Relaxed crystal structures

Mg4TeSe3 (P63mc), relaxed in r2SCANh:
{"group": "P6_3mc", "cell": {"a": 8.624, "c": 6.941}, "sites": [["Mg", "2b", "1/3", "2/3", 0.988], ["Mg", "6c", 0.8411, 0.1589, 0.0212], ["Te", "2b", "1/3", "2/3", 0.3902], ["Se", "6c", 0.8353, 0.1647, 0.3927]]}

RbMg2Se2Br (Imm2), relaxed in r2SCANh:
{"group": "Imm2", "cell": {"a": 4.207, "b": 12.743, "c": 6.834}, "sites": [["Rb", "2a", 0, 0, 0], ["Mg", "4d", 0, 0.2994, 0.0007], ["Se", "4d", 0, 0.2903, 0.6295], ["Br", "2b", 0, 0.5, 0.0916]]}

RbMgSeBr (Pca21), relaxed in r2SCAN:
{"group": "Pca2_1", "cell": {"a": 7.182, "b": 22.451, "c": 6.929}, "sites": [["Mg", "4a", 0.9192, 0.045, 0], ["Se", "4a", 0.9173, 0.05, 0.3742], ["Mg", "4a", 0.3997, 0.1377, 0.0143], ["Se", "4a", 0.4237, 0.1384, 0.3768], ["Br", "4a", 0.4928, 0.261, 0.9625], ["Rb", "4a", 0.519, 0.2742, 0.4707], ["Rb", "4a", 0.4944, 0.4204, 0.9655], ["Br", "4a", 0.5046, 0.4265, 0.4652]]}

CsMg6Se6Br (Imm2), relaxed in r2SCANh:
{"group": "Imm2", "cell": {"a": 4.266, "b": 27.34, "c": 6.83}, "sites": [["Cs", "2a", 0, 0, 0], ["Br", "2b", 0, 0.5, 0.0643], ["Mg", "4d", 0, 0.4035, -0.0066], ["Se", "4d", 0, 0.3992, 0.6264], ["Mg", "4d", 0, 0.1452, 0.021], ["Se", "4d", 0, 0.134, 0.6397], ["Mg", "4d", 0, 0.2241, 0.5193], ["Se", "4d", 0, 0.2339, 0.1436]]}

BaMg15Se16 (I-43m), relaxed in r2SCAN:
{"group": "I-43m", "cell": {"a": 12.048}, "sites": [["Ba", "2a", 0, 0, 0], ["Mg", "6b", 0, 0.5, 0.5], ["Mg", "24g", 0.2565, 0.2565, 0.0021], ["Se", "8c", 0.1469, 0.1469, 0.1469], ["Se", "24g", 0.379, 0.379, 0.1279]]}

RbMg6Se6Br (Imm2), relaxed in r2SCANh:
{"group": "Imm2", "cell": {"a": 4.229, "b": 27.07, "c": 6.825}, "sites": [["Rb", "2a", 0, 0, 0], ["Br", "2b", 0, 0.5, 0.0965], ["Mg", "4d", 0, 0.4052, -0.0018], ["Se", "4d", 0, 0.4049, 0.6298], ["Mg", "4d", 0, 0.1417, 0.0256], ["Se", "4d", 0, 0.1341, 0.6432], ["Mg", "4d", 0, 0.2249, 0.5237], ["Se", "4d", 0, 0.2314, 0.1469]]}

RbMg8Se8Br (Amm2), relaxed in r2SCANh:
{"group": "Amm2", "cell": {"a": 4.234, "b": 34.35, "c": 6.813}, "sites": [["Br", "2a", 0, 0, 0.0965], ["Rb", "2b", 0.5, 0, 0.5004], ["Mg", "4d", 0, 0.0749, 0.9982], ["Se", "4d", 0, 0.0747, 0.6292], ["Mg", "4e", 0.5, 0.1114, 0.5254], ["Se", "4e", 0.5, 0.1061, 0.1422], ["Mg", "4e", 0.5, 0.1778, 0.0235], ["Se", "4e", 0.5, 0.1819, 0.6459], ["Mg", "4d", 0, 0.2163, 0.5234], ["Se", "4d", 0, 0.2128, 0.1454]]}

RbMg2AlSe4 (I-42m), relaxed in r2SCAN:
{"group": "I-42m", "cell": {"a": 6.868, "c": 9.278}, "sites": [["Al", "2a", 0, 0, 0], ["Rb", "2b", 0, 0, 0.5], ["Mg", "4d", 0, 0.5, 0.25], ["Se", "8i", 0.1989, 0.1989, 0.1499]]}

RbMg8Se8Br (Pmc21), relaxed in r2SCAN:
{"group": "Pmc2_1", "cell": {"a": 4.23, "b": 34.541, "c": 6.812}, "sites": [["Br", "2a", 0, 0.04, 0.0965], ["Rb", "2b", 0.5, 0.0387, 0.5039], ["Mg", "2a", 0, 0.1134, 1.0067], ["Se", "2a", 0, 0.1124, 0.6345], ["Mg", "2b", 0.5, 0.1495, 0.5302], ["Se", "2b", 0.5, 0.1457, 0.147], ["Mg", "2b", 0.5, 0.2171, 0.029], ["Se", "2b", 0.5, 0.2196, 0.6507], ["Mg", "2a", 0, 0.2541, 0.5283], ["Se", "2a", 0, 0.2525, 0.1497], ["Mg", "2a", 0, 0.3232, 0.0286], ["Se", "2a", 0, 0.3245, 0.6499], ["Mg", "2b", 0.5, 0.3594, 0.5282], ["Se", "2b", 0.5, 0.3585, 0.1494], ["Mg", "2b", 0.5, 0.4292, 0.0283], ["Se", "2b", 0.5, 0.4299, 0.6495], ["Mg", "2a", 0, 0.465, 0.5281], ["Se", "2a", 0, 0.4644, 0.1494]]}

RbMg2Se2Br (Pmc21), relaxed in r2SCANh:
{"group": "Pmc2_1", "cell": {"a": 4.243, "b": 12.588, "c": 6.811}, "sites": [["Br", "2a", 0, 0.106, 0.0965], ["Rb", "2b", 0.5, 0.1102, 0.5018], ["Mg", "2a", 0, 0.3078, 0.0137], ["Se", "2a", 0, 0.312, 0.6427], ["Mg", "2b", 0.5, 0.413, 0.5385], ["Se", "2b", 0.5, 0.3928, 0.1565]]}

CsMg2Se2Br (Pmc21), relaxed in r2SCANh:
{"group": "Pmc2_1", "cell": {"a": 4.294, "b": 13.149, "c": 6.723}, "sites": [["Br", "2a", 0, 0.1187, 0.085], ["Cs", "2b", 0.5, 0.1128, 0.5427], ["Mg", "2a", 0, 0.315, 0.0198], ["Se", "2a", 0, 0.324, 0.6445], ["Mg", "2b", 0.5, 0.4181, 0.5422], ["Se", "2b", 0.5, 0.3952, 0.1577]]}

K3Mg4Se4Br3 (Amm2), relaxed in r2SCANh:
{"group": "Amm2", "cell": {"a": 4.183, "b": 29.035, "c": 6.905}, "sites": [["Br", "2a", 0, 0, 0.61], ["K", "2b", 0.5, 0, 0.9748], ["Br", "4d", 0, 0.0813, 0.119], ["K", "4e", 0.5, 0.0851, 0.4922], ["Mg", "4d", 0, 0.1673, 0.0171], ["Se", "4d", 0, 0.1668, 0.6503], ["Mg", "4e", 0.5, 0.2115, 0.5437], ["Se", "4e", 0.5, 0.2046, 0.1645]]}

K3Mg4Se4Br3 (Pmc21), relaxed in r2SCAN:
{"group": "Pmc2_1", "cell": {"a": 4.182, "b": 29.09, "c": 6.915}, "sites": [["Br", "2a", 0, 0.0419, 0.108], ["K", "2b", 0.5, 0.0414, 0.4796], ["Br", "2a", 0, 0.124, 0.6092], ["K", "2b", 0.5, 0.1246, 0.9774], ["Br", "2a", 0, 0.2066, 0.119], ["K", "2b", 0.5, 0.2091, 0.4917], ["Mg", "2a", 0, 0.2925, 0.0156], ["Se", "2a", 0, 0.2901, 0.6486], ["Mg", "2b", 0.5, 0.3351, 0.5419], ["Se", "2b", 0.5, 0.3307, 0.1621], ["Mg", "2b", 0.5, 0.4149, 0.041], ["Se", "2b", 0.5, 0.4181, 0.6668], ["Mg", "2a", 0, 0.4596, 0.5407], ["Se", "2a", 0, 0.457, 0.1664]]}

RbMg8Se8Br (Pm), relaxed in r2SCANh:
{"group": "Pm", "cell": {"a": 6.82, "b": 4.248, "c": 17.725, "beta": 102.18}, "sites": [["Br", "1a", 0.02, 0, 0], ["Rb", "1b", 0.4557, 0.5, -0.0036], ["Mg", "1a", 0.1675, 0, 0.1525], ["Se", "1a", 0.538, 0, 0.1514], ["Mg", "1b", 0.6852, 0.5, 0.2222], ["Se", "1b", 0.0627, 0.5, 0.2145], ["Mg", "1b", 0.2617, 0.5, 0.3564], ["Se", "1b", 0.6413, 0.5, 0.3626], ["Mg", "1a", 0.8016, 0, 0.4283], ["Se", "1a", 0.179, 0, 0.4236], ["Mg", "1a", 0.8611, 0, 0.8492], ["Se", "1a", 0.4907, 0, 0.848], ["Mg", "1b", 0.3461, 0.5, 0.7762], ["Se", "1b", 0.9697, 0.5, 0.7872], ["Mg", "1b", 0.7735, 0.5, 0.6445], ["Se", "1b", 0.393, 0.5, 0.6368], ["Mg", "1a", 0.2319, 0, 0.5716], ["Se", "1a", 0.855, 0, 0.5768]]}

RbMg8Se8Br (Imm2), relaxed in r2SCANh:
{"group": "Imm2", "cell": {"a": 4.231, "b": 40.001, "c": 6.021}, "sites": [["Br", "2a", 0, 0, 0.98], ["Rb", "2b", 0, 0.5, 0.0491], ["Mg", "4d", 0, 0.0702, 0.0752], ["Se", "4d", 0, 0.4295, 0.7966], ["Mg", "4d", 0, 0.3787, 0.0457], ["Se", "4d", 0, 0.1185, 0.7927], ["Mg", "4d", 0, 0.1712, 0.0456], ["Se", "4d", 0, 0.327, 0.7922], ["Mg", "4d", 0, 0.2753, 0.0458], ["Se", "4d", 0, 0.2233, 0.7927]]}

K3Mg4Se4Br3 (Pmc21), relaxed in r2SCANh:
{"group": "Pmc2_1", "cell": {"a": 4.177, "b": 29.072, "c": 6.908}, "sites": [["Br", "2a", 0, 0.0419, 0.108], ["K", "2b", 0.5, 0.0414, 0.4795], ["Br", "2a", 0, 0.1241, 0.6091], ["K", "2b", 0.5, 0.1246, 0.9773], ["Br", "2a", 0, 0.2067, 0.119], ["K", "2b", 0.5, 0.2092, 0.4919], ["Mg", "2a", 0, 0.2925, 0.015], ["Se", "2a", 0, 0.2903, 0.648], ["Mg", "2b", 0.5, 0.3352, 0.541], ["Se", "2b", 0.5, 0.3307, 0.1613], ["Mg", "2b", 0.5, 0.4148, 0.04], ["Se", "2b", 0.5, 0.4182, 0.6658], ["Mg", "2a", 0, 0.4598, 0.5397], ["Se", "2a", 0, 0.4569, 0.1654]]}

K3Mg4Se4Br3 (Cmc21), relaxed in r2SCANh:
{"group": "Cmc2_1", "cell": {"a": 4.277, "b": 60.411, "c": 6.695}, "sites": [["Mg", "4a", 0, 0.0199, 0.54], ["Se", "4a", 0, 0.0207, 0.1563], ["Mg", "4a", 0, 0.5406, 0.0401], ["Se", "4a", 0, 0.5396, 0.6564], ["Mg", "4a", 0, 0.5802, 0.5425], ["Se", "4a", 0, 0.5813, 0.1541], ["Mg", "4a", 0, 0.0995, 0.0192], ["Se", "4a", 0, 0.1016, 0.6416], ["Br", "4a", 0, 0.1405, 0.1302], ["K", "4a", 0, 0.6422, 0.5169], ["Br", "4a", 0, 0.188, 0.5661], ["K", "4a", 0, 0.1911, 0.0597], ["K", "4a", 0, 0.7284, 0.5635], ["Br", "4a", 0, 0.7306, 0.0639]]}

K3Mg4Se4Br3 (Cmc21), relaxed in r2SCANh:
{"group": "Cmc2_1", "cell": {"a": 4.327, "b": 59.596, "c": 6.692}, "sites": [["Mg", "4a", 0, 0.0192, 0.54], ["Se", "4a", 0, 0.0218, 0.1567], ["Mg", "4a", 0, 0.5415, 0.0408], ["Se", "4a", 0, 0.5384, 0.6576], ["Mg", "4a", 0, 0.5791, 0.5409], ["Se", "4a", 0, 0.583, 0.1523], ["Mg", "4a", 0, 0.1012, 0.0155], ["Se", "4a", 0, 0.1002, 0.6378], ["Br", "4a", 0, 0.1436, 0.1061], ["K", "4a", 0, 0.6386, 0.4823], ["K", "4a", 0, 0.6882, 0.0455], ["Br", "4a", 0, 0.6903, 0.5509], ["Br", "4a", 0, 0.2286, 0.0483], ["K", "4a", 0, 0.2301, 0.5479]]}
